Relaxed structures from a DFT study of interstitial H in amorphous InGaZnO4 (cooled at 270 K/ps)

They can include metastable forms and reference structures, such as a clean host or a free molecule. Learned potentials proposed many of the starting structures, and made any amorphous part.

A periodic cell (24 Ga, 1 H, 24 In, 96 O and 24 Zn atoms, charge +1), relaxed in r2SCAN:
169
Lattice="13.0094 0 0 0 13.0094 0 0 0 13.0094" pbc="T T T"
In 0.675 12.063 0.021
Ga 3.763 0.796 0.053
O 7.35 2.61 0.069
O 6.823 10.221 0.062
O 8.864 7.941 0.197
Ga 8.198 11.441 0.347
O 3.307 2.547 0.496
O 11.88 3.57 0.636
O 3.303 6.003 0.568
Zn 3.781 8.12 0.609
O 12.777 10.073 0.7
In 5.388 5.656 0.771
O 11.726 12.626 0.997
Zn 10.64 7.42 1.136
O 8.428 0.067 1.196
O 7.482 5.437 1.151
O 5.543 7.619 1.484
In 7.321 8.805 1.524
O 4.236 12.847 1.537
In 10.896 10.751 1.686
O 0.881 6.983 1.92
O 1.378 12.247 1.917
Ga 10.905 4.226 1.968
O 8.696 10.445 2.039
In 7.316 3.453 2.123
O 10.142 5.871 2.146
Zn 0.389 8.884 2.066
O 5.083 4.121 2.219
O 3.51 9.211 2.169
Zn 2.609 6.078 2.442
In 2.984 11.163 2.397
In 3.111 2.929 2.481
O 9.488 3.102 2.534
O 11.221 8.746 2.453
O 1.143 1.986 2.561
In 12.789 0.309 2.769
Zn 7.92 0.337 3.029
O 6.66 1.822 3.095
Zn 8.524 6.087 3.079
In 5.122 0.463 3.342
Ga 4.778 8.377 3.337
O 2.044 4.449 3.462
O 12.138 4.482 3.468
Zn 0.138 6.262 3.55
O 6.49 9.024 3.453
O 1.133 9.876 3.57
O 11.394 11.633 3.597
Ga 0.411 3.167 3.735
O 4.109 6.634 3.659
Zn 7.528 10.593 3.777
O 7.385 4.829 3.947
Zn 5.437 5.108 3.902
O 6.594 12.203 3.879
O 11.867 1.806 4.027
Ga 10.077 2.23 4.058
O 8.883 7.756 4.149
Ga 10.672 8.279 4.147
O 3.713 11.984 4.147
O 3.638 1.801 4.22
O 9.291 0.625 4.341
O 11.721 6.886 4.68
Zn 2.398 0.336 4.83
Ga 2.069 8.895 4.833
O 0.592 12.834 4.788
Ga 10.123 12.104 4.902
O 1.462 7.159 4.959
O 3.932 9.095 4.973
Zn 10.92 5.149 5.133
In 12.857 10.906 5.112
O 8.801 10.879 5.218
Zn 3.174 6.178 5.42
O 11.262 9.517 5.416
O 1.027 2.643 5.46
O 9.924 3.42 5.466
O 4.623 4.535 5.538
Zn 8.134 4.256 5.708
In 3.098 3.189 5.757
Zn 12.462 1.053 5.867
Ga 8.204 7.373 5.851
In 4.206 11.08 5.963
O 6.461 6.958 6.23
O 1.375 9.957 6.197
O 9.237 5.898 6.252
H 11.251 8.988 6.29
O 11.28 12.442 6.316
Zn 12.963 7.141 6.427
O 6.11 10.359 6.631
O 3.039 12.736 6.589
O 2.149 4.913 6.651
O 12.099 5.242 6.762
Ga 7.957 10.474 6.778
O 6.934 3.544 7.032
In 0.448 3.793 7.169
O 4.046 6.789 7.159
In 5.179 8.502 7.16
O 8.354 8.69 7.173
In 5.677 5.216 7.272
Zn 10.251 2.894 7.379
O 11.384 7.917 7.41
O 12.126 2.194 7.495
O 2.816 2.277 7.743
O 3.618 9.941 7.666
O 9.254 1.373 7.928
Zn 10.153 12.692 7.912
In 10.587 6.046 8.015
O 1.147 7.72 7.977
Ga 1.67 9.507 8.014
Ga 2.562 0.467 8.144
O 8.691 11.417 8.164
In 2.47 6.208 8.389
In 7.485 2.178 8.473
O 12.972 10.371 8.463
O 9.596 4.242 8.643
O 4.33 4.628 8.922
Zn 11.815 8.868 8.948
O 1.315 4.415 9.081
O 6.976 5.835 9.099
In 7.78 7.947 9.055
O 0.947 0.341 9.152
O 6.563 0.49 9.217
Ga 2.979 3.42 9.167
Zn 12.114 1.566 9.344
O 5.707 8.264 9.329
Zn 3.879 10.773 9.445
O 3.607 12.77 9.447
Ga 12.914 11.808 9.543
O 9.471 6.946 9.582
O 11.274 12.788 9.606
O 11.945 5.917 9.847
O 2.272 9.752 9.826
Ga 8.405 4.829 9.905
In 7.64 11.716 9.885
Ga 5.15 0.116 10.314
O 7.281 3.281 10.279
In 5.242 6.153 10.321
O 3.202 6.7 10.315
O 5.567 11.244 10.412
Ga 0.058 4.63 10.476
O 7.983 9.589 10.458
O 12.141 3.048 10.571
O 2.723 2.677 10.78
O 11.163 8.695 10.767
Zn 1.587 1.116 11.003
Ga 10.765 6.71 11.02
Ga 2.604 8.349 10.958
O 12.741 11.247 11.297
In 6.011 9.286 11.363
O 9.193 5.39 11.539
Ga 6.144 2.906 11.708
Zn 9.495 9.274 11.651
O 8.124 12.617 11.696
O 5.151 1.262 11.757
In 10.991 12.564 11.839
O 5.083 4.455 11.905
O 6.484 6.986 11.861
O 4.07 8.913 11.939
Zn 12.666 9.266 11.928
O 12.881 0.924 11.974
O 1.028 4.949 11.989
O 10.155 1.475 12.092
O 1.22 8.146 12.097
O 2.49 12.851 12.167
Ga 11.771 2.417 12.305
In 2.917 4.214 12.282
Ga 8.083 6.329 12.635
Ga 8.464 1.184 12.742
O 11.616 6.817 12.653
O 9.942 10.877 12.668
Zn 0.538 6.538 12.989

A periodic cell (24 Ga, 1 H, 24 In, 96 O and 24 Zn atoms, charge +1), relaxed in HSE06:
169
Lattice="13.0094 0 0 0 13.0094 0 0 0 13.0094" pbc="T T T"
O 6.82 10.231 0.042
In 0.68 12.057 0.047
Ga 3.77 0.823 0.059
O 7.354 2.602 0.059
O 8.838 7.941 0.201
Ga 8.195 11.452 0.334
O 3.293 2.561 0.51
O 11.853 3.568 0.627
O 3.311 5.997 0.559
Zn 3.814 8.145 0.598
O 12.752 10.069 0.699
In 5.374 5.642 0.789
O 11.75 12.616 1.02
O 7.457 5.416 1.119
Zn 10.614 7.408 1.134
O 8.435 0.072 1.178
O 5.55 7.61 1.463
In 7.302 8.826 1.498
O 4.255 12.899 1.555
In 10.889 10.751 1.685
O 0.875 6.979 1.918
O 1.386 12.188 1.939
Ga 10.901 4.22 1.973
O 8.692 10.45 2.013
In 7.326 3.459 2.115
O 10.127 5.857 2.146
Zn 0.37 8.882 2.064
O 3.543 9.261 2.149
O 5.074 4.114 2.223
Zn 2.608 6.077 2.427
O 11.188 8.746 2.449
In 3.071 11.216 2.365
In 3.1 2.923 2.492
O 9.49 3.1 2.544
O 1.151 1.957 2.583
In 12.809 0.285 2.787
Zn 7.929 0.355 3.008
O 6.669 1.841 3.091
Zn 8.531 6.091 3.108
Ga 4.771 8.39 3.332
In 5.141 0.494 3.372
O 2.029 4.443 3.432
O 6.485 9.027 3.418
O 12.136 4.461 3.468
Zn 0.143 6.243 3.549
O 4.113 6.644 3.646
O 1.085 9.828 3.592
O 11.389 11.621 3.602
Ga 0.41 3.15 3.739
Zn 7.526 10.593 3.768
O 6.6 12.209 3.825
O 7.383 4.825 3.94
Zn 5.429 5.093 3.904
O 11.875 1.791 4.029
Ga 10.088 2.225 4.061
Ga 10.673 8.271 4.148
O 3.64 1.809 4.23
O 8.886 7.749 4.181
O 3.734 11.995 4.153
O 9.302 0.62 4.324
O 11.723 6.88 4.67
Zn 2.401 0.321 4.846
Ga 2.054 8.883 4.839
O 0.589 12.813 4.802
Ga 10.118 12.1 4.903
O 1.469 7.143 4.966
O 3.91 9.103 4.95
Zn 10.925 5.146 5.147
In 12.86 10.88 5.085
O 8.786 10.888 5.223
Zn 3.181 6.177 5.419
O 11.26 9.51 5.417
O 1.041 2.651 5.464
O 9.922 3.41 5.469
O 4.619 4.53 5.546
Zn 8.133 4.249 5.706
In 3.106 3.182 5.776
Zn 12.448 1.035 5.873
Ga 8.213 7.368 5.881
In 4.193 11.059 5.959
O 1.363 9.949 6.202
O 9.242 5.891 6.263
O 6.474 6.952 6.266
H 11.253 8.984 6.283
O 11.251 12.452 6.323
Zn 12.964 7.137 6.431
O 6.099 10.344 6.609
O 3.051 12.722 6.602
O 2.162 4.897 6.663
O 12.099 5.238 6.773
Ga 7.944 10.474 6.78
O 6.93 3.55 7.044
In 0.45 3.799 7.16
O 4.054 6.791 7.155
In 5.189 8.497 7.181
O 8.339 8.696 7.191
In 5.673 5.216 7.277
Zn 10.248 2.899 7.392
O 11.387 7.911 7.411
O 12.134 2.205 7.495
O 3.622 9.929 7.656
O 2.85 2.268 7.752
Zn 10.134 12.702 7.925
O 9.241 1.389 7.952
In 10.592 6.049 8.024
O 1.165 7.707 7.969
Ga 1.666 9.496 8.013
Ga 2.576 0.464 8.151
O 8.658 11.432 8.163
In 2.484 6.206 8.38
In 7.465 2.17 8.468
O 12.979 10.366 8.488
O 9.601 4.26 8.65
O 4.329 4.634 8.922
Zn 11.792 8.881 8.943
O 1.315 4.413 9.071
O 6.974 5.836 9.114
In 7.787 7.944 9.069
O 0.961 0.337 9.158
O 6.548 0.493 9.212
Ga 2.976 3.426 9.167
Zn 12.126 1.562 9.338
O 5.726 8.271 9.317
Zn 3.877 10.777 9.432
O 3.606 12.772 9.462
O 9.489 6.977 9.571
Ga 12.924 11.809 9.552
O 11.287 12.783 9.613
O 2.281 9.745 9.812
Ga 8.394 4.816 9.902
O 11.938 5.903 9.857
In 7.627 11.72 9.886
Ga 5.151 0.115 10.32
O 7.276 3.271 10.271
In 5.243 6.156 10.322
O 3.221 6.717 10.289
O 5.569 11.247 10.402
Ga 0.065 4.625 10.473
O 7.979 9.597 10.455
O 12.163 3.037 10.578
O 2.715 2.691 10.782
O 11.16 8.704 10.771
Ga 2.609 8.351 10.949
Zn 1.593 1.112 11.02
Ga 10.762 6.713 11.016
In 6.014 9.292 11.349
O 12.766 11.265 11.31
O 9.167 5.417 11.52
Zn 9.495 9.295 11.646
Ga 6.147 2.913 11.709
O 8.08 12.624 11.689
O 5.143 1.274 11.753
O 6.48 7.009 11.832
O 5.083 4.457 11.909
O 4.077 8.923 11.92
Zn 12.671 9.27 11.925
In 11.029 12.567 11.853
O 12.883 0.922 11.994
O 1.042 4.956 11.976
O 10.162 1.452 12.088
O 1.223 8.147 12.079
O 2.489 12.864 12.209
Ga 11.768 2.413 12.303
In 2.918 4.213 12.288
Ga 8.056 6.338 12.625
O 11.603 6.828 12.649
Ga 8.464 1.177 12.724
O 9.942 10.908 12.656
Zn 0.53 6.545 12.976

A periodic cell (24 Ga, 24 In, 96 O and 24 Zn atoms), relaxed in r2SCAN:
168
Lattice="13.0094 0 0 0 13.0094 0 0 0 13.0094" pbc="T T T"
Ga 3.774 0.765 0.046
Zn 0.577 6.561 0.003
In 0.681 12.012 0
O 7.336 2.58 0.101
O 6.838 10.229 0.055
O 8.87 7.933 0.225
Ga 8.232 11.426 0.347
O 3.305 2.52 0.49
O 11.876 3.585 0.589
O 3.283 6.023 0.578
Zn 3.818 8.146 0.595
O 12.778 10.029 0.728
In 5.353 5.638 0.808
O 11.724 12.585 0.981
O 7.423 5.399 1.146
O 8.44 0.054 1.188
Zn 10.644 7.399 1.198
O 5.559 7.613 1.466
In 7.331 8.803 1.509
O 4.254 12.848 1.544
In 10.911 10.697 1.703
Ga 10.892 4.195 1.941
O 1.406 12.281 1.869
O 0.869 6.974 1.959
O 8.714 10.432 2.043
In 7.327 3.449 2.137
O 10.079 5.82 2.115
Zn 0.385 8.873 2.135
O 5.052 4.099 2.248
O 3.605 9.245 2.155
In 2.966 11.161 2.43
O 1.13 1.998 2.518
In 3.103 2.922 2.474
O 9.492 3.029 2.458
Zn 2.604 6.1 2.46
O 11.249 8.69 2.52
In 12.798 0.298 2.729
Zn 7.917 0.294 3.009
O 6.689 1.808 3.124
Zn 8.585 6.093 3.215
In 5.144 0.455 3.348
Ga 4.825 8.381 3.336
O 12.12 4.449 3.426
O 2.043 4.455 3.464
O 6.566 8.953 3.462
O 1.269 9.944 3.517
Zn 0.151 6.224 3.609
O 11.427 11.617 3.571
Ga 0.389 3.151 3.708
O 4.12 6.65 3.656
Zn 7.571 10.548 3.802
O 7.372 4.827 3.944
Zn 5.427 5.114 3.915
O 6.606 12.147 3.852
O 11.859 1.771 4.009
Ga 10.056 2.168 4.002
O 3.656 1.822 4.215
O 3.737 12.003 4.16
O 9.295 0.554 4.313
O 8.985 7.744 4.263
Ga 10.787 8.263 4.279
O 0.638 12.844 4.732
Zn 2.431 0.366 4.845
O 11.712 6.719 4.774
Ga 2.145 8.96 4.824
O 1.47 7.26 4.928
Ga 10.16 12.063 4.874
O 4.01 9.115 4.977
In 12.918 10.932 5.105
Zn 10.85 5.054 5.173
O 8.913 10.758 5.208
O 1.035 2.649 5.413
O 9.803 3.351 5.37
Zn 3.148 6.242 5.423
O 11.795 9.274 5.401
O 4.596 4.583 5.556
In 3.069 3.246 5.715
Zn 8.06 4.18 5.723
Zn 12.502 1.006 5.84
Ga 8.242 7.34 5.933
In 4.228 11.109 5.982
O 1.559 10.113 6.177
O 9.166 5.806 6.32
O 6.469 6.97 6.26
Zn 12.783 7.708 6.314
O 11.323 12.383 6.279
O 2.064 4.963 6.614
O 6.163 10.37 6.601
O 3.089 12.799 6.6
Ga 8.01 10.451 6.776
O 11.671 4.589 6.924
O 6.866 3.511 7.056
In 0.475 3.726 7.189
O 4.021 6.826 7.156
In 5.204 8.519 7.155
O 8.372 8.679 7.23
Zn 10.452 2.935 7.298
In 5.667 5.222 7.302
O 12.303 1.998 7.512
O 11.318 7.659 7.587
O 2.708 2.34 7.737
O 3.695 9.989 7.704
O 9.42 1.427 7.871
O 1.126 7.843 7.891
Zn 10.216 12.705 7.876
Ga 1.722 9.594 7.998
In 10.52 5.871 8.11
O 8.733 11.449 8.124
Ga 2.572 0.512 8.152
In 2.387 6.281 8.334
O 12.962 10.342 8.444
In 7.737 2.346 8.55
O 9.393 4.095 8.732
O 4.29 4.67 8.933
Zn 11.82 8.824 8.916
O 1.298 4.482 9.083
O 6.905 5.858 9.115
In 7.768 7.941 9.088
O 1.006 0.253 9.202
Ga 2.95 3.469 9.172
O 6.745 0.609 9.275
O 5.704 8.317 9.336
Zn 12.138 1.496 9.356
O 3.717 12.876 9.405
Zn 3.918 10.871 9.46
Ga 12.929 11.748 9.566
O 11.287 12.732 9.622
O 9.358 6.8 9.675
O 2.284 9.87 9.827
O 11.867 5.815 9.931
In 7.71 11.756 9.861
Ga 8.364 4.924 10.01
O 3.166 6.799 10.242
Ga 5.267 0.208 10.266
In 5.189 6.204 10.329
O 7.246 3.364 10.359
O 8.007 9.612 10.445
O 5.631 11.317 10.389
Ga 0.065 4.598 10.508
O 12.202 2.986 10.568
O 2.682 2.694 10.771
O 11.119 8.638 10.751
Ga 2.598 8.434 10.936
Zn 1.606 1.093 11.01
Ga 10.74 6.674 11.095
In 6.023 9.338 11.337
O 12.723 11.182 11.312
O 9.219 5.363 11.671
Zn 9.485 9.247 11.66
O 8.214 12.598 11.697
O 5.156 1.283 11.761
Ga 6.127 2.931 11.751
O 6.51 7.016 11.829
In 10.978 12.531 11.847
O 5.045 4.477 11.934
O 4.082 8.947 11.922
O 12.896 0.88 11.983
O 1.036 4.962 12.009
Zn 12.599 9.192 11.966
O 10.171 1.464 12.091
O 1.228 8.165 12.077
O 2.512 12.814 12.15
Ga 11.793 2.38 12.301
In 2.906 4.193 12.303
Ga 8.479 1.186 12.748
Ga 8.058 6.328 12.687
O 11.654 6.895 12.695
O 9.962 10.828 12.685

A periodic cell (24 Ga, 24 In, 96 O and 24 Zn atoms), relaxed in HSE06:
168
Lattice="13.0094 0 0 0 13.0094 0 0 0 13.0094" pbc="T T T"
O 6.84 10.231 0.038
In 0.685 12.017 0.017
Ga 3.773 0.782 0.06
O 7.34 2.569 0.09
O 8.846 7.928 0.231
Ga 8.227 11.436 0.337
O 3.289 2.531 0.507
O 11.843 3.577 0.585
O 3.288 6.011 0.571
Zn 3.867 8.172 0.585
O 12.761 10.032 0.727
In 5.332 5.614 0.831
O 11.742 12.581 0.999
O 7.389 5.358 1.094
O 8.443 0.057 1.177
Zn 10.622 7.385 1.197
O 5.578 7.595 1.443
In 7.319 8.82 1.487
O 4.244 12.871 1.562
In 10.907 10.702 1.7
Ga 10.885 4.191 1.949
O 1.402 12.246 1.885
O 0.866 6.976 1.953
O 8.715 10.436 2.02
In 7.339 3.449 2.125
O 10.061 5.808 2.124
Zn 0.374 8.873 2.13
O 3.644 9.275 2.141
O 5.034 4.089 2.26
Zn 2.607 6.106 2.447
In 2.985 11.169 2.443
O 1.133 1.981 2.536
In 3.091 2.922 2.488
O 9.492 3.03 2.477
O 11.229 8.692 2.513
In 12.81 0.287 2.743
Zn 7.919 0.314 2.999
O 6.679 1.819 3.101
Zn 8.602 6.1 3.263
Ga 4.827 8.387 3.334
In 5.147 0.468 3.351
O 12.117 4.43 3.429
O 2.024 4.459 3.437
O 6.567 8.956 3.43
O 1.279 9.927 3.516
Zn 0.165 6.203 3.604
O 4.135 6.654 3.643
O 11.424 11.607 3.574
Ga 0.389 3.139 3.715
Zn 7.564 10.556 3.791
O 6.605 12.16 3.821
O 7.376 4.819 3.933
Zn 5.425 5.093 3.92
O 11.866 1.758 4.014
Ga 10.068 2.166 4.012
O 3.655 1.826 4.222
O 3.749 12.007 4.17
O 9.306 0.551 4.298
O 8.995 7.745 4.297
Ga 10.796 8.258 4.272
O 0.636 12.829 4.744
O 11.725 6.72 4.761
Ga 2.146 8.949 4.827
Zn 2.436 0.355 4.862
O 1.489 7.248 4.917
Ga 10.157 12.059 4.874
O 4.005 9.121 4.961
In 12.928 10.913 5.075
Zn 10.867 5.055 5.194
O 8.892 10.775 5.214
O 1.052 2.659 5.418
O 9.813 3.342 5.381
Zn 3.158 6.233 5.418
O 11.794 9.277 5.391
O 4.596 4.573 5.566
In 3.083 3.232 5.74
Zn 8.069 4.177 5.723
Zn 12.487 0.988 5.849
Ga 8.257 7.343 5.966
In 4.231 11.098 5.979
O 1.541 10.094 6.175
O 9.179 5.804 6.32
O 6.486 6.969 6.295
Zn 12.778 7.711 6.314
O 11.299 12.389 6.284
O 2.081 4.945 6.625
O 6.156 10.359 6.59
O 3.099 12.783 6.612
Ga 8 10.454 6.78
O 11.683 4.602 6.939
O 6.871 3.522 7.067
O 4.032 6.825 7.148
In 0.475 3.733 7.178
In 5.21 8.515 7.17
Zn 10.444 2.945 7.315
In 5.667 5.224 7.309
O 8.367 8.688 7.251
O 12.306 2.012 7.509
O 11.325 7.654 7.595
O 2.743 2.331 7.744
O 3.695 9.98 7.685
O 9.412 1.441 7.912
O 1.147 7.828 7.872
Zn 10.196 12.711 7.888
Ga 1.718 9.58 7.994
In 10.528 5.875 8.121
O 8.702 11.463 8.129
Ga 2.587 0.508 8.159
In 2.403 6.279 8.322
O 12.97 10.333 8.469
In 7.717 2.342 8.552
O 9.396 4.115 8.73
O 4.289 4.675 8.931
Zn 11.791 8.837 8.919
O 1.296 4.481 9.072
O 6.897 5.861 9.124
In 7.768 7.942 9.103
O 1.017 0.253 9.203
Ga 2.947 3.476 9.171
O 6.726 0.614 9.276
Zn 12.141 1.494 9.35
O 5.718 8.33 9.319
Zn 3.921 10.868 9.441
O 3.718 12.871 9.416
Ga 12.94 11.751 9.571
O 11.3 12.726 9.628
O 9.36 6.813 9.663
O 2.298 9.856 9.809
O 11.856 5.802 9.944
In 7.694 11.763 9.863
Ga 8.357 4.927 10.001
O 3.183 6.81 10.218
Ga 5.262 0.206 10.279
In 5.188 6.207 10.33
O 7.245 3.362 10.353
O 8.002 9.621 10.441
O 5.631 11.317 10.382
Ga 0.069 4.594 10.504
O 12.214 2.98 10.572
O 2.673 2.709 10.77
O 11.109 8.64 10.76
Ga 2.602 8.431 10.927
Zn 1.605 1.095 11.021
Ga 10.731 6.672 11.096
In 6.027 9.342 11.323
O 12.747 11.2 11.322
O 9.195 5.389 11.655
Zn 9.479 9.266 11.659
O 8.162 12.602 11.695
O 5.144 1.294 11.763
Ga 6.13 2.938 11.751
O 6.516 7.047 11.784
O 5.043 4.478 11.937
O 4.088 8.95 11.901
In 11.015 12.534 11.857
O 12.891 0.882 11.996
O 1.047 4.963 11.997
O 1.223 8.163 12.05
Zn 12.604 9.2 11.962
O 10.171 1.438 12.085
O 2.503 12.833 12.181
Ga 11.78 2.378 12.296
In 2.905 4.188 12.309
Ga 8.475 1.174 12.734
Ga 8.026 6.336 12.674
O 11.639 6.896 12.695
O 9.962 10.858 12.672
Zn 0.569 6.566 12.998

A periodic cell (24 Ga, 1 H, 24 In, 96 O and 24 Zn atoms, charge +1), relaxed in r2SCAN:
169
Lattice="13.0094 0 0 0 13.0094 0 0 0 13.0094" pbc="T T T"
Ga 3.761 0.807 0.011
In 0.7 12.07 0.013
O 7.358 2.596 0.091
O 6.834 10.212 0.062
O 8.875 7.939 0.217
Ga 8.209 11.433 0.365
O 3.317 2.55 0.494
O 3.296 5.993 0.569
Zn 3.781 8.103 0.603
O 11.893 3.548 0.67
O 12.785 10.062 0.7
In 5.382 5.64 0.783
O 11.732 12.613 1.009
Zn 10.656 7.413 1.15
O 8.451 0.06 1.221
O 7.481 5.433 1.162
O 5.541 7.604 1.485
In 7.318 8.796 1.524
O 4.244 12.857 1.504
In 10.909 10.736 1.688
O 0.886 6.972 1.923
O 1.389 12.232 1.917
Ga 10.908 4.225 1.979
O 8.698 10.435 2.046
In 7.316 3.445 2.132
Zn 0.401 8.876 2.062
O 5.084 4.108 2.228
O 10.143 5.866 2.16
O 3.51 9.199 2.163
Zn 2.609 6.065 2.446
In 3.017 11.163 2.358
In 3.103 2.918 2.477
O 9.488 3.09 2.522
O 11.227 8.74 2.465
O 1.14 1.978 2.568
In 12.8 0.298 2.772
Zn 7.917 0.326 3.048
O 6.668 1.817 3.118
Zn 8.517 6.093 3.079
In 5.12 0.463 3.324
Ga 4.775 8.362 3.335
O 2.044 4.438 3.47
O 12.137 4.477 3.485
O 6.489 9.008 3.452
Zn 0.15 6.258 3.561
O 1.128 9.855 3.578
O 11.401 11.623 3.599
Ga 0.41 3.158 3.748
O 4.107 6.618 3.669
Zn 7.522 10.583 3.771
O 7.38 4.831 3.946
Zn 5.427 5.091 3.913
O 6.581 12.19 3.875
O 11.867 1.792 4.032
Ga 10.08 2.207 4.031
O 3.718 11.973 4.119
O 3.637 1.794 4.212
O 8.889 7.75 4.16
Ga 10.678 8.277 4.16
O 9.281 0.619 4.376
O 11.736 6.891 4.694
Zn 2.402 0.319 4.817
Ga 2.073 8.885 4.84
O 0.592 12.826 4.798
Ga 10.128 12.087 4.893
O 1.471 7.146 4.972
O 3.936 9.082 4.969
Zn 10.93 5.153 5.128
In 12.87 10.891 5.104
O 8.803 10.867 5.204
O 9.894 3.416 5.425
Zn 3.176 6.16 5.437
O 11.262 9.518 5.431
O 1.026 2.627 5.469
O 4.646 4.504 5.562
Zn 8.111 4.266 5.696
In 3.101 3.17 5.766
Zn 12.474 1.049 5.893
Ga 8.214 7.363 5.862
In 4.228 11.076 5.94
O 1.375 9.944 6.204
O 9.252 5.885 6.251
O 6.478 6.94 6.257
H 11.258 8.988 6.301
O 11.271 12.441 6.314
Zn 12.978 7.13 6.442
O 6.12 10.331 6.608
O 3.085 12.74 6.559
O 2.148 4.894 6.663
O 12.101 5.211 6.765
Ga 7.959 10.462 6.763
O 6.994 3.507 7.068
In 0.454 3.753 7.202
O 4.053 6.766 7.169
In 5.17 8.487 7.16
O 8.383 8.689 7.176
Zn 10.261 2.963 7.274
In 5.694 5.182 7.296
O 11.398 7.907 7.428
O 12.099 2.195 7.506
O 2.821 2.265 7.741
O 3.631 9.946 7.651
Zn 10.187 12.635 7.91
In 10.606 6.041 8.018
O 1.159 7.721 7.994
Ga 1.681 9.516 8.024
Ga 2.602 0.439 8.13
O 8.67 11.457 8.125
O 9.532 1.451 8.289
In 2.471 6.192 8.4
O 12.984 10.377 8.487
In 7.64 2.241 8.571
O 9.589 4.231 8.642
O 4.334 4.611 8.937
In 7.779 7.952 9.048
Zn 11.85 8.871 8.957
O 1.045 0.266 9.144
O 1.312 4.401 9.098
O 6.965 5.842 9.093
Ga 2.981 3.397 9.172
O 6.692 0.537 9.254
Zn 11.421 1.713 9.348
O 5.713 8.28 9.331
Zn 3.92 10.792 9.425
O 3.735 12.779 9.376
Ga 12.935 11.851 9.541
O 9.435 6.88 9.587
O 11.255 12.749 9.64
O 2.316 9.764 9.823
Ga 8.443 4.916 9.917
O 11.939 5.903 9.85
In 7.696 11.714 9.902
Ga 5.234 0.141 10.292
O 7.326 3.351 10.332
In 5.246 6.15 10.332
O 3.212 6.698 10.321
O 5.623 11.258 10.4
Ga 0.034 4.592 10.477
O 8.015 9.585 10.451
O 12.044 3.051 10.59
O 2.711 2.662 10.786
O 11.159 8.667 10.766
Zn 1.527 1.11 10.937
Ga 10.778 6.699 11.041
Ga 2.623 8.357 10.952
O 12.762 11.245 11.297
In 6.025 9.297 11.354
O 9.233 5.403 11.581
O 5.173 1.283 11.739
Ga 6.166 2.923 11.724
Zn 9.505 9.26 11.671
O 8.126 12.604 11.729
O 5.086 4.46 11.917
O 6.512 6.99 11.851
O 4.089 8.908 11.942
Zn 12.677 9.267 11.922
In 11.019 12.544 11.861
O 12.888 0.925 12.009
O 1.008 4.923 11.989
O 10.158 1.46 12.078
O 1.231 8.141 12.082
O 2.49 12.866 12.128
Ga 11.777 2.402 12.335
In 2.909 4.203 12.272
Ga 8.091 6.33 12.655
O 11.637 6.818 12.669
O 9.951 10.864 12.681
Ga 8.476 1.173 12.764
Zn 0.557 6.533 12.981
